Relaxed structures from a DFT study of an adlayer of CH3O on Si-terminated C54-TiSi2(111)

They can include metastable forms and reference structures, such as a clean host or a free molecule. Learned potentials proposed many of the starting structures, and made any amorphous part.

A slab (C6H18O6Si48Ti24), relaxed in rev-vdW-DF2 with the first 30 atoms held:
102
Lattice="11.8869 0 0 -3.2621 11.4608 0 0 0 25" pbc="T T F"
Si 0.07 2.651 6
Si 6.014 2.651 6
Si 2.945 6.471 6
Si 8.889 6.471 6
Si -0.123 10.292 6
Si 5.82 10.292 6
Si 3.042 1.896 6.934
Si 8.986 1.896 6.934
Si -0.026 5.716 6.934
Si 5.917 5.716 6.934
Si 2.849 9.536 6.934
Si 8.792 9.536 6.934
Ti 5.072 0.384 7.256
Ti 11.016 0.384 7.256
Ti 2.004 4.204 7.256
Ti 7.947 4.204 7.256
Ti -1.065 8.024 7.256
Ti 4.879 8.024 7.256
Ti -0.968 3.448 8.19
Ti 4.975 3.448 8.19
Ti 1.907 7.269 8.19
Ti 7.85 7.269 8.19
Ti -1.162 11.089 8.19
Ti 4.782 11.089 8.19
Si 1.062 1.936 8.512
Si 7.005 1.936 8.512
Si 3.937 5.757 8.512
Si 9.88 5.757 8.512
Si 0.868 9.577 8.512
Si 6.812 9.577 8.512
Si 3.995 1.214 9.45
Si 9.973 1.215 9.446
Si 6.861 5.029 9.441
Si 0.927 5.034 9.453
Si -2.135 8.835 9.451
Si 3.795 8.852 9.454
Si 2.915 3.458 9.705
Si 8.864 3.453 9.735
Si -0.14 7.276 9.723
Si 5.806 7.28 9.717
Si 2.721 11.117 9.733
Si 8.683 11.076 9.72
Si -0.248 10.34 10.544
Si -0.035 2.727 10.565
Si 2.802 6.545 10.568
Si 8.757 6.503 10.581
Si 5.736 10.329 10.554
Si 5.963 2.713 10.731
Ti 1.981 1.171 11.142
Ti 4.858 5.055 11.087
Ti 1.803 8.849 11.123
Ti 7.763 8.804 11.09
Ti 8.003 1.158 11.153
Ti -1.064 5.028 11.153
Ti 10.922 0.414 11.875
Ti 1.859 4.242 11.887
Ti -1.202 8.019 11.897
Ti 4.769 8.021 11.9
Ti 4.944 0.42 11.981
Si 3.867 2.8 12.005
Ti 7.814 4.197 11.986
Si 3.731 10.339 12.13
Si 9.963 2.729 12.195
Si 0.895 6.575 12.263
Si 6.858 6.558 12.258
Si -2.298 10.333 12.251
Si 0.037 10.152 12.892
Si 6.043 10.175 12.924
Si 0.355 2.445 13.11
Si 3.207 6.273 13.093
Si 9.16 6.269 13.112
Si 7.229 1.701 13.555
O 7.135 3.435 13.795
O 5.596 1.187 13.86
H 5.466 4.272 14.728
O 9.275 5.867 14.741
O 3.364 6.02 14.75
O 0.617 2.349 14.765
C 6.533 4.093 14.936
H 9.937 1.081 15.049
O 7.86 1.212 15.014
H 0.223 0.313 15.123
C 4.886 1.21 15.118
H 4.162 2.04 15.112
H 7.06 5.041 15.096
H 5.139 7.087 15.124
H 4.351 0.256 15.221
H -0.764 5.025 15.251
H -0.818 6.815 15.296
H 9.285 2.713 15.391
C 0.796 1.163 15.535
C 9.118 1.631 15.536
C -1.395 5.896 15.496
H 1.861 0.877 15.554
C 4.164 6.853 15.59
H 6.651 3.453 15.822
H 3.646 7.803 15.804
H 5.607 1.323 15.937
H 4.337 6.319 16.535
H 0.46 1.363 16.564
H 9.127 1.407 16.614
H -1.659 5.863 16.562

A slab (C6H18O6Si48Ti24), relaxed in rev-vdW-DF2 with the first 30 atoms held:
102
Lattice="11.8869 0 0 -3.2621 11.4608 0 0 0 25" pbc="T T F"
Si 0.07 2.651 6
Si 6.014 2.651 6
Si 2.945 6.471 6
Si 8.889 6.471 6
Si -0.123 10.292 6
Si 5.82 10.292 6
Si 3.042 1.896 6.934
Si 8.986 1.896 6.934
Si -0.026 5.716 6.934
Si 5.917 5.716 6.934
Si 2.849 9.536 6.934
Si 8.792 9.536 6.934
Ti 5.072 0.384 7.256
Ti 11.016 0.384 7.256
Ti 2.004 4.204 7.256
Ti 7.947 4.204 7.256
Ti -1.065 8.024 7.256
Ti 4.879 8.024 7.256
Ti -0.968 3.448 8.19
Ti 4.975 3.448 8.19
Ti 1.907 7.269 8.19
Ti 7.85 7.269 8.19
Ti -1.162 11.089 8.19
Ti 4.782 11.089 8.19
Si 1.062 1.936 8.512
Si 7.005 1.936 8.512
Si 3.937 5.757 8.512
Si 9.88 5.757 8.512
Si 0.868 9.577 8.512
Si 6.812 9.577 8.512
Si 6.86 5.019 9.442
Si -2.167 8.849 9.436
Si 3.803 8.84 9.448
Si 4.027 1.21 9.452
Si 9.967 1.217 9.452
Si 0.927 5.015 9.472
Si 2.925 3.438 9.745
Si 8.859 3.432 9.724
Si -0.173 7.277 9.742
Si 5.809 7.278 9.706
Si 2.733 11.086 9.71
Si 8.67 11.1 9.717
Si 2.841 6.52 10.496
Si -0.253 10.284 10.507
Si 5.704 10.318 10.539
Si 8.748 6.538 10.555
Si -0.013 2.713 10.683
Si 5.918 2.712 10.655
Ti 2.021 1.142 11.084
Ti 7.957 1.157 11.081
Ti -1.128 5.02 11.068
Ti 4.839 5.02 11.069
Ti 1.816 8.802 11.107
Ti 7.732 8.812 11.092
Ti 5.009 0.437 11.888
Ti 10.905 0.44 11.896
Ti 7.793 4.177 11.946
Ti 4.786 8.046 11.883
Ti 1.864 4.159 11.995
Ti -1.22 8.046 11.974
Si 3.97 2.709 12.202
Si 9.906 2.732 12.195
Si 6.832 6.561 12.209
Si -2.334 10.331 12.209
Si 3.66 10.324 12.206
Si 0.727 6.486 12.344
Si 3.116 6.37 12.835
Si -0.015 10.354 12.839
Si 6.007 10.22 12.9
Si 9.116 6.185 13.059
Si 0.562 1.759 13.436
Si 6.529 1.841 13.394
O 0.961 3.422 13.737
O 6.804 3.538 13.66
O -0.052 7.182 13.773
H 1.465 8.468 14.464
H 6.229 5.259 14.644
H -0.474 4.601 14.703
O 9.245 5.91 14.718
C 0.63 7.848 14.837
O 7.023 1.403 14.924
C 0.5 4.133 14.912
C 6.423 4.204 14.885
O 1.042 1.252 14.952
H 8.646 10.877 15.034
H 1.25 4.901 15.145
H 2.86 10.971 15.054
H 9.379 7.94 15.247
H 5.511 3.735 15.282
H -0.088 8.493 15.366
H 1.03 7.097 15.538
H 4.586 11.062 15.528
C 6.885 0.136 15.55
H 7.245 4.122 15.607
H -1.531 10.863 15.576
C -2.462 11.454 15.563
H 0.425 3.425 15.746
C 9.204 6.945 15.695
H 8.217 6.957 16.189
H -1.909 6.753 16.455
H 0.472 0.168 16.6
H 6.587 0.301 16.597

A slab (C6H18O6Si48Ti24), relaxed in rev-vdW-DF2 with the first 30 atoms held:
102
Lattice="11.8869 0 0 -3.2621 11.4608 0 0 0 25" pbc="T T F"
Si 0.07 2.651 6
Si 6.014 2.651 6
Si 2.945 6.471 6
Si 8.889 6.471 6
Si -0.123 10.292 6
Si 5.82 10.292 6
Si 3.042 1.896 6.934
Si 8.986 1.896 6.934
Si -0.026 5.716 6.934
Si 5.917 5.716 6.934
Si 2.849 9.536 6.934
Si 8.792 9.536 6.934
Ti 5.072 0.384 7.256
Ti 11.016 0.384 7.256
Ti 2.004 4.204 7.256
Ti 7.947 4.204 7.256
Ti -1.065 8.024 7.256
Ti 4.879 8.024 7.256
Ti -0.968 3.448 8.19
Ti 4.975 3.448 8.19
Ti 1.907 7.269 8.19
Ti 7.85 7.269 8.19
Ti -1.162 11.089 8.19
Ti 4.782 11.089 8.19
Si 1.062 1.936 8.512
Si 7.005 1.936 8.512
Si 3.937 5.757 8.512
Si 9.88 5.757 8.512
Si 0.868 9.577 8.512
Si 6.812 9.577 8.512
Si 4.028 1.207 9.444
Si 0.925 5.025 9.44
Si 6.859 5.004 9.445
Si -2.147 8.846 9.446
Si 9.964 1.211 9.457
Si 3.791 8.831 9.45
Si 2.929 3.437 9.733
Si 8.859 3.441 9.735
Si -0.144 7.276 9.724
Si 5.802 7.261 9.708
Si 2.735 11.088 9.712
Si 8.673 11.094 9.716
Si -0.243 10.288 10.546
Si 5.683 10.318 10.527
Si 2.805 6.515 10.557
Si 8.757 6.548 10.562
Si 0.001 2.713 10.671
Si 5.922 2.712 10.678
Ti 2.03 1.15 11.062
Ti 7.953 1.156 11.097
Ti -1.106 5.025 11.052
Ti 4.838 5.028 11.088
Ti 1.792 8.799 11.107
Ti 7.718 8.829 11.065
Ti 4.979 0.422 11.889
Ti 10.929 0.422 11.915
Ti 4.755 8.018 11.884
Ti 7.804 4.149 11.995
Ti 1.876 4.183 11.967
Ti -1.17 8.038 11.952
Si 3.973 2.716 12.196
Si 9.913 2.698 12.162
Si 0.902 6.533 12.197
Si 6.816 6.574 12.206
Si -2.276 10.336 12.187
Si 3.652 10.314 12.195
Si 9.195 6.084 12.881
Si 5.993 10.204 12.881
Si 0.071 10.258 12.909
Si 3.208 6.257 13.074
Si 0.688 1.79 13.365
Si 6.486 1.802 13.423
O 0.945 3.494 13.698
O 6.831 3.481 13.719
O -1.975 7.307 13.883
H -0.536 4.699 14.527
H 8.331 8.538 14.515
O 1.328 1.14 14.76
C 0.384 4.18 14.838
H 5.239 4.255 14.825
O 3.302 6.062 14.756
C 6.337 4.179 14.883
H 6.773 5.187 14.876
C 9.237 8.054 14.917
O 6.921 1.329 14.962
H 2.743 10.899 15.035
H 1.127 4.906 15.197
H 4.96 7.293 15.153
H 3.319 0.985 15.3
H 2.686 2.658 15.301
H -1.954 8.824 15.276
C 2.437 1.608 15.526
H 4.466 10.966 15.528
C 6.768 0.046 15.554
H 0.151 3.445 15.623
C 3.993 6.986 15.595
H 8.969 7.371 15.737
H 6.643 3.63 15.784
H 3.386 7.893 15.761
H 6.462 0.186 16.602
H 2.189 1.515 16.594
H 4.18 6.499 16.564

A slab (C8H24O8Si48Ti24), relaxed in rev-vdW-DF2 with the first 30 atoms held:
112
Lattice="11.8869 0 0 -3.2621 11.4608 0 0 0 25" pbc="T T F"
Si 0.07 2.651 6
Si 6.014 2.651 6
Si 2.945 6.471 6
Si 8.889 6.471 6
Si -0.123 10.292 6
Si 5.82 10.292 6
Si 3.042 1.896 6.934
Si 8.986 1.896 6.934
Si -0.026 5.716 6.934
Si 5.917 5.716 6.934
Si 2.849 9.536 6.934
Si 8.792 9.536 6.934
Ti 5.072 0.384 7.256
Ti 11.016 0.384 7.256
Ti 2.004 4.204 7.256
Ti 7.947 4.204 7.256
Ti -1.065 8.024 7.256
Ti 4.879 8.024 7.256
Ti -0.968 3.448 8.19
Ti 4.975 3.448 8.19
Ti 1.907 7.269 8.19
Ti 7.85 7.269 8.19
Ti -1.162 11.089 8.19
Ti 4.782 11.089 8.19
Si 1.062 1.936 8.512
Si 7.005 1.936 8.512
Si 3.937 5.757 8.512
Si 9.88 5.757 8.512
Si 0.868 9.577 8.512
Si 6.812 9.577 8.512
Si 4.004 1.206 9.44
Si 0.931 5.039 9.434
Si 6.871 5.015 9.445
Si -2.147 8.833 9.438
Si 9.978 1.22 9.456
Si 3.795 8.842 9.455
Si 2.904 3.45 9.7
Si 8.87 3.443 9.739
Si -0.146 7.28 9.724
Si 5.808 7.251 9.713
Si 2.726 11.113 9.732
Si 8.669 11.082 9.691
Si -0.239 10.291 10.534
Si 5.7 10.337 10.527
Si 2.802 6.535 10.556
Si 0.014 2.718 10.658
Si 5.969 2.705 10.734
Si 8.771 6.518 10.651
Ti 7.706 8.809 11.008
Ti 2.002 1.112 11.065
Ti -1.087 5.025 11.055
Ti 4.836 5.034 11.084
Ti 1.805 8.833 11.143
Ti 7.988 1.156 11.162
Ti 10.956 0.427 11.883
Ti 1.861 4.226 11.938
Ti 4.8 8.023 11.881
Ti 4.948 0.397 11.976
Si 3.87 2.754 11.965
Ti 7.832 4.197 11.964
Ti -1.219 7.982 11.973
Si -2.29 10.304 12.118
Si 3.738 10.327 12.142
Si 9.96 2.709 12.163
Si 6.847 6.528 12.206
Si 0.907 6.555 12.22
Si 0.024 10.172 12.89
Si 6.08 10.172 12.87
Si 3.238 6.256 13.06
Si 9.504 5.702 13.275
Si 0.561 1.803 13.416
Si 7.24 1.711 13.576
O 1.005 3.46 13.683
O 9.69 7.376 13.738
O 7.1 3.426 13.793
O 5.604 1.148 13.868
H 8.432 8.951 14.239
O 9.832 4.927 14.726
O 3.405 6.133 14.743
C 8.905 8.08 14.716
H 0.769 5.143 14.847
O 1.06 1.32 14.939
H 4.008 2.004 14.906
H 5.499 4.153 14.911
C 0.996 4.08 14.99
C 6.599 4.101 14.959
H 7.003 5.122 14.957
H 5.154 7.27 15.001
C 4.826 1.284 15.072
O 7.95 1.389 15.054
H 8.117 7.421 15.111
H 8.445 11.109 15.176
H 4.39 0.303 15.313
H 1.99 3.976 15.446
H -1.685 10.822 15.387
H 3.914 10.916 15.357
C 4.196 7.04 15.506
H -2.319 8.409 15.53
C 0.761 0.082 15.562
H 0.236 3.596 15.613
H 5.67 11.112 15.624
C 7.952 0.145 15.735
H 3.657 7.989 15.669
H 5.472 1.621 15.894
H 6.933 3.566 15.86
C 10.029 5.449 16.03
H -1.145 6.292 16.032
H 9.077 5.787 16.474
H 4.408 6.576 16.482
H 0.659 0.258 16.644
H 10.433 4.645 16.664
H 7.766 0.331 16.806

A slab (C8H24O8Si48Ti24), relaxed in rev-vdW-DF2 with the first 30 atoms held:
112
Lattice="11.8869 0 0 -3.2621 11.4608 0 0 0 25" pbc="T T F"
Si 0.07 2.651 6
Si 6.014 2.651 6
Si 2.945 6.471 6
Si 8.889 6.471 6
Si -0.123 10.292 6
Si 5.82 10.292 6
Si 3.042 1.896 6.934
Si 8.986 1.896 6.934
Si -0.026 5.716 6.934
Si 5.917 5.716 6.934
Si 2.849 9.536 6.934
Si 8.792 9.536 6.934
Ti 5.072 0.384 7.256
Ti 11.016 0.384 7.256
Ti 2.004 4.204 7.256
Ti 7.947 4.204 7.256
Ti -1.065 8.024 7.256
Ti 4.879 8.024 7.256
Ti -0.968 3.448 8.19
Ti 4.975 3.448 8.19
Ti 1.907 7.269 8.19
Ti 7.85 7.269 8.19
Ti -1.162 11.089 8.19
Ti 4.782 11.089 8.19
Si 1.062 1.936 8.512
Si 7.005 1.936 8.512
Si 3.937 5.757 8.512
Si 9.88 5.757 8.512
Si 0.868 9.577 8.512
Si 6.812 9.577 8.512
Si 4.002 1.204 9.44
Si 0.928 5.039 9.435
Si -2.151 8.834 9.435
Si 9.977 1.22 9.455
Si 6.876 5.015 9.452
Si 3.795 8.844 9.456
Si 8.872 3.443 9.739
Si 2.901 3.452 9.697
Si -0.148 7.279 9.718
Si 5.81 7.25 9.711
Si 2.727 11.113 9.732
Si 8.67 11.082 9.692
Si 2.799 6.534 10.549
Si -0.244 10.286 10.533
Si 5.699 10.339 10.527
Si 0.02 2.719 10.663
Si 5.974 2.713 10.742
Si 8.776 6.514 10.658
Ti 7.706 8.81 11.009
Ti 2.001 1.108 11.067
Ti -1.086 5.018 11.059
Ti 4.833 5.039 11.091
Ti 7.983 1.157 11.165
Ti 1.806 8.834 11.152
Ti 10.961 0.429 11.881
Ti 1.865 4.234 11.935
Ti 4.808 8.034 11.873
Ti 4.942 0.393 11.967
Si 3.866 2.752 11.951
Ti 7.849 4.208 11.967
Ti -1.225 7.986 11.961
Si -2.299 10.301 12.137
Si 3.739 10.331 12.148
Si 9.953 2.702 12.152
Si 6.847 6.533 12.207
Si 0.894 6.551 12.213
Si 0.012 10.181 12.888
Si 6.09 10.175 12.869
Si 3.222 6.293 13.043
Si 9.503 5.694 13.321
Si 0.531 1.809 13.439
Si 7.204 1.708 13.574
O 1.031 3.449 13.699
O 9.713 7.38 13.692
O 7.095 3.428 13.802
O 5.557 1.176 13.857
H 8.18 8.492 14.547
H 5.308 4.199 14.557
O 3.401 6.254 14.728
H 9.974 3.122 14.825
C 6.37 4.108 14.841
C 9.151 8.053 14.829
H 3.961 1.97 14.942
H 0.624 5.064 14.93
H 6.795 5.116 14.949
O 9.887 5.223 14.886
O 0.966 1.314 14.976
C 1.148 4.099 14.993
H 5.186 7.339 14.964
H 8.496 10.987 15.001
C 4.782 1.247 15.069
O 7.887 1.36 15.063
H -2.038 8.846 15.125
H 2.209 4.271 15.208
H 4.353 0.253 15.262
H 3.832 10.888 15.329
C 4.203 7.184 15.45
C 9.765 3.959 15.516
H 3.697 8.162 15.525
C 0.564 0.118 15.624
H 9.03 7.331 15.649
H 5.591 11.06 15.595
C 7.878 0.102 15.719
H 0.706 3.458 15.761
H 6.473 3.555 15.786
H -1.807 10.971 15.848
H 5.429 1.546 15.905
H 8.752 3.815 15.917
H 10.483 3.922 16.349
H 4.362 6.786 16.464
H 0.061 0.377 16.571
H 7.697 0.269 16.794

A slab (C8H24O8Si48Ti24), relaxed in rev-vdW-DF2 with the first 30 atoms held:
112
Lattice="11.8869 0 0 -3.2621 11.4608 0 0 0 25" pbc="T T F"
Si 0.07 2.651 6
Si 6.014 2.651 6
Si 2.945 6.471 6
Si 8.889 6.471 6
Si -0.123 10.292 6
Si 5.82 10.292 6
Si 3.042 1.896 6.934
Si 8.986 1.896 6.934
Si -0.026 5.716 6.934
Si 5.917 5.716 6.934
Si 2.849 9.536 6.934
Si 8.792 9.536 6.934
Ti 5.072 0.384 7.256
Ti 11.016 0.384 7.256
Ti 2.004 4.204 7.256
Ti 7.947 4.204 7.256
Ti -1.065 8.024 7.256
Ti 4.879 8.024 7.256
Ti -0.968 3.448 8.19
Ti 4.975 3.448 8.19
Ti 1.907 7.269 8.19
Ti 7.85 7.269 8.19
Ti -1.162 11.089 8.19
Ti 4.782 11.089 8.19
Si 1.062 1.936 8.512
Si 7.005 1.936 8.512
Si 3.937 5.757 8.512
Si 9.88 5.757 8.512
Si 0.868 9.577 8.512
Si 6.812 9.577 8.512
Si 3.982 1.182 9.444
Si 9.939 1.221 9.436
Si 6.87 5.02 9.442
Si -2.145 8.848 9.432
Si 0.921 5.028 9.46
Si 3.842 8.85 9.458
Si 2.933 3.442 9.716
Si 8.871 3.461 9.718
Si -0.154 7.294 9.725
Si 5.811 7.265 9.707
Si 2.728 11.075 9.739
Si 8.657 11.101 9.703
Si 2.844 6.503 10.548
Si -0.071 2.718 10.561
Si 5.882 2.717 10.56
Si 8.758 6.493 10.564
Si 5.765 10.36 10.649
Si -0.171 10.34 10.742
Ti 1.973 1.219 11.104
Ti 7.913 1.199 11.05
Ti -1.086 5.026 11.149
Ti 4.869 5.003 11.076
Ti 7.753 8.774 11.072
Ti 1.853 8.787 11.155
Ti 10.867 0.411 11.946
Ti 1.91 4.205 11.89
Ti 7.837 4.199 11.935
Ti 4.838 8.039 11.892
Ti 4.964 0.333 11.989
Ti -1.23 8.015 11.96
Si -2.274 10.395 11.97
Si 0.855 6.511 12.131
Si 3.956 2.732 12.221
Si 9.926 2.744 12.202
Si 6.848 6.506 12.209
Si 3.837 10.324 12.158
Si 6.337 2.257 12.871
Si 3.18 6.37 12.915
Si 0.354 2.448 13.072
Si 9.14 6.223 13.085
Si 6.349 9.476 13.396
Si 1.059 9.281 13.565
O 6.705 11.157 13.685
O 0.981 11.012 13.815
O 7.076 3.44 13.892
O -0.576 8.761 13.857
H 8.578 0.965 14.577
H 5.548 4.714 14.556
C 9.498 0.423 14.847
H 2.754 0.596 14.825
O 0.493 2.255 14.754
O 9.255 5.942 14.757
O 6.786 9.021 14.945
H -1.84 10.038 14.935
C 3.788 0.254 14.984
H 2.345 3.217 15.017
C 6.414 4.158 14.954
H -0.546 5.958 15.031
H 5.776 7.181 15.009
O 1.671 8.787 15.04
C -1.371 9.046 15.032
H 4.439 1.129 15.136
H 10.283 1.131 15.143
H -2.156 8.283 15.103
H 3.75 8.647 15.073
H 10.544 4.361 15.199
H 7.15 4.851 15.377
C -1.455 5.442 15.392
H 3.101 10.269 15.454
C 1.403 3.006 15.557
C 6.495 7.786 15.589
C 2.927 9.184 15.573
H 6.077 3.439 15.717
H 7.423 7.208 15.716
H 6.044 11.169 15.658
H 0.958 3.968 15.86
H -0.721 9.005 15.917
H 0.582 11.052 15.859
H 1.631 2.42 16.462
H -1.553 5.609 16.476
H 6.059 8.004 16.578
H 2.933 8.938 16.646

A slab (C8H24O8Si48Ti24), relaxed in rev-vdW-DF2 with the first 30 atoms held:
112
Lattice="11.8869 0 0 -3.2621 11.4608 0 0 0 25" pbc="T T F"
Si 0.07 2.651 6
Si 6.014 2.651 6
Si 2.945 6.471 6
Si 8.889 6.471 6
Si -0.123 10.292 6
Si 5.82 10.292 6
Si 3.042 1.896 6.934
Si 8.986 1.896 6.934
Si -0.026 5.716 6.934
Si 5.917 5.716 6.934
Si 2.849 9.536 6.934
Si 8.792 9.536 6.934
Ti 5.072 0.384 7.256
Ti 11.016 0.384 7.256
Ti 2.004 4.204 7.256
Ti 7.947 4.204 7.256
Ti -1.065 8.024 7.256
Ti 4.879 8.024 7.256
Ti -0.968 3.448 8.19
Ti 4.975 3.448 8.19
Ti 1.907 7.269 8.19
Ti 7.85 7.269 8.19
Ti -1.162 11.089 8.19
Ti 4.782 11.089 8.19
Si 1.062 1.936 8.512
Si 7.005 1.936 8.512
Si 3.937 5.757 8.512
Si 9.88 5.757 8.512
Si 0.868 9.577 8.512
Si 6.812 9.577 8.512
Si 4.004 1.205 9.44
Si 0.928 5.038 9.435
Si -2.15 8.834 9.435
Si 9.978 1.219 9.456
Si 6.876 5.015 9.453
Si 3.796 8.844 9.455
Si 8.872 3.442 9.74
Si 2.902 3.451 9.699
Si 5.809 7.25 9.711
Si -0.148 7.278 9.718
Si 2.727 11.112 9.731
Si 8.67 11.082 9.693
Si 2.799 6.533 10.549
Si -0.242 10.287 10.533
Si 5.701 10.339 10.527
Si 0.019 2.718 10.662
Si 5.972 2.711 10.743
Si 8.775 6.514 10.657
Ti 7.706 8.809 11.008
Ti 2.003 1.11 11.066
Ti -1.086 5.019 11.059
Ti 4.832 5.038 11.09
Ti 1.808 8.833 11.149
Ti 7.983 1.156 11.164
Ti 10.963 0.428 11.886
Ti 1.862 4.233 11.937
Ti 4.807 8.033 11.873
Ti 4.942 0.392 11.967
Si 3.865 2.753 11.957
Ti 7.848 4.206 11.967
Ti -1.225 7.986 11.962
Si -2.294 10.303 12.132
Si 3.74 10.33 12.148
Si 9.952 2.701 12.152
Si 6.844 6.531 12.204
Si 0.893 6.553 12.214
Si 0.02 10.17 12.886
Si 6.092 10.172 12.871
Si 3.221 6.291 13.043
Si 9.501 5.696 13.318
Si 0.566 1.809 13.426
Si 7.207 1.705 13.573
O 1.014 3.465 13.695
O 9.69 7.384 13.684
O 7.093 3.425 13.801
O 5.561 1.174 13.857
H 8.343 8.737 14.491
H 5.283 4.144 14.554
O 3.402 6.246 14.728
H 9.987 3.132 14.835
C 6.348 4.095 14.833
C 9.135 8.05 14.829
O 1.059 1.32 14.948
H 0.638 5.078 14.935
H 6.739 5.119 14.923
O 9.886 5.233 14.885
H 3.919 1.832 14.96
C 1.138 4.101 14.995
H 5.178 7.349 14.955
C 4.806 1.191 15.084
O 7.894 1.364 15.061
H 8.539 11.032 15.094
H 2.201 4.245 15.221
H 4.475 0.165 15.303
H -1.947 8.613 15.321
H 3.891 10.869 15.313
C 9.759 3.97 15.518
C 4.203 7.176 15.451
H 8.73 7.302 15.524
H 3.687 8.148 15.545
H -1.613 10.883 15.522
C 0.767 0.082 15.574
H 5.637 11.094 15.615
C 7.908 0.106 15.718
H 0.673 3.466 15.755
H 6.475 3.56 15.786
H 5.437 1.562 15.903
H 8.74 3.821 15.9
H 10.461 3.941 16.364
H 4.381 6.767 16.458
H 0.524 0.276 16.632
H 7.7 0.268 16.789

A slab (C10H30O10Si48Ti24), relaxed in rev-vdW-DF2 with the first 30 atoms held:
122
Lattice="11.8869 0 0 -3.2621 11.4608 0 0 0 25" pbc="T T F"
Si 0.07 2.651 6
Si 6.014 2.651 6
Si 2.945 6.471 6
Si 8.889 6.471 6
Si -0.123 10.292 6
Si 5.82 10.292 6
Si 3.042 1.896 6.934
Si 8.986 1.896 6.934
Si -0.026 5.716 6.934
Si 5.917 5.716 6.934
Si 2.849 9.536 6.934
Si 8.792 9.536 6.934
Ti 5.072 0.384 7.256
Ti 11.016 0.384 7.256
Ti 2.004 4.204 7.256
Ti 7.947 4.204 7.256
Ti -1.065 8.024 7.256
Ti 4.879 8.024 7.256
Ti -0.968 3.448 8.19
Ti 4.975 3.448 8.19
Ti 1.907 7.269 8.19
Ti 7.85 7.269 8.19
Ti -1.162 11.089 8.19
Ti 4.782 11.089 8.19
Si 1.062 1.936 8.512
Si 7.005 1.936 8.512
Si 3.937 5.757 8.512
Si 9.88 5.757 8.512
Si 0.868 9.577 8.512
Si 6.812 9.577 8.512
Si 4.002 1.17 9.429
Si 9.934 1.197 9.427
Si 0.911 5.055 9.419
Si 6.891 5.056 9.408
Si -2.166 8.839 9.437
Si 3.777 8.821 9.445
Si 2.849 3.483 9.636
Si 8.822 3.482 9.656
Si -0.138 7.294 9.745
Si 5.8 7.259 9.716
Si 2.736 11.081 9.718
Si 8.648 11.102 9.699
Si -0.25 10.259 10.524
Si 5.662 10.269 10.528
Si 0.09 2.703 10.736
Si 6.084 2.708 10.707
Si 2.856 6.539 10.682
Si 8.803 6.563 10.674
Ti -1.108 4.998 11.04
Ti 4.907 4.986 10.987
Ti 7.676 8.817 11.025
Ti 2.013 1.078 11.125
Ti 7.97 1.077 11.148
Ti 1.76 8.821 11.098
Si 3.935 2.674 11.688
Si 9.838 2.714 11.802
Ti 5 0.386 11.925
Ti 10.867 0.39 11.934
Ti 7.858 4.242 11.939
Ti 4.796 7.988 11.931
Ti 1.945 4.149 11.978
Ti -1.155 8.057 11.955
Si 0.842 6.331 12.074
Si -2.337 10.29 12.05
Si 6.88 6.526 12.199
Si 3.684 10.261 12.15
Si 6.022 10.156 12.876
Si -0.132 10.516 12.869
Si 3.592 5.793 12.961
O 0.78 7.768 13.096
Si 9.614 5.694 13.258
Si 1.312 1.572 13.541
Si 7.214 1.668 13.526
O 5.523 1.343 13.773
O 11.506 1.278 13.776
O 7.303 3.386 13.806
O 3.898 7.317 13.793
O -2.092 7.353 13.774
O 1.502 3.269 13.869
H 8.47 8.892 14.223
C 0.98 7.852 14.525
O 9.947 4.891 14.711
C 8.933 8.021 14.71
H 1.646 8.703 14.725
H 10.178 2.535 14.778
H 4.061 2.34 14.861
H 5.749 4.193 14.933
H 1.44 6.919 14.883
O 7.768 1.202 15.048
C 4.79 1.528 14.992
C 10.761 1.62 14.959
C 6.842 4.055 14.988
H 7.323 5.041 15.023
H 8.134 7.34 15.044
H 0.008 8.006 15.013
O 1.848 1.046 15.056
C 1.371 3.941 15.13
H 0.498 4.605 15.084
H 5.47 6.852 15.095
C 4.502 7.382 15.088
H 4.246 0.601 15.217
H 10.082 0.791 15.185
H 3.449 10.847 15.153
H 2.285 4.535 15.299
H 4.674 8.443 15.322
H -2.729 10.889 15.296
H -2.357 8.348 15.576
H -1.016 10.572 15.693
H 5.147 10.802 15.702
C -1.818 11.332 15.732
C 4.234 11.424 15.676
H -0.432 1.78 15.796
H 5.482 1.772 15.809
H 3.829 6.934 15.84
H 1.261 3.203 15.936
H 7.118 3.467 15.875
C 10.09 5.369 16.035
H -1.124 6.243 16.091
H 9.117 5.653 16.473
H 7.166 0.148 16.713
H 10.516 4.561 16.651
H 1.244 0.117 16.79
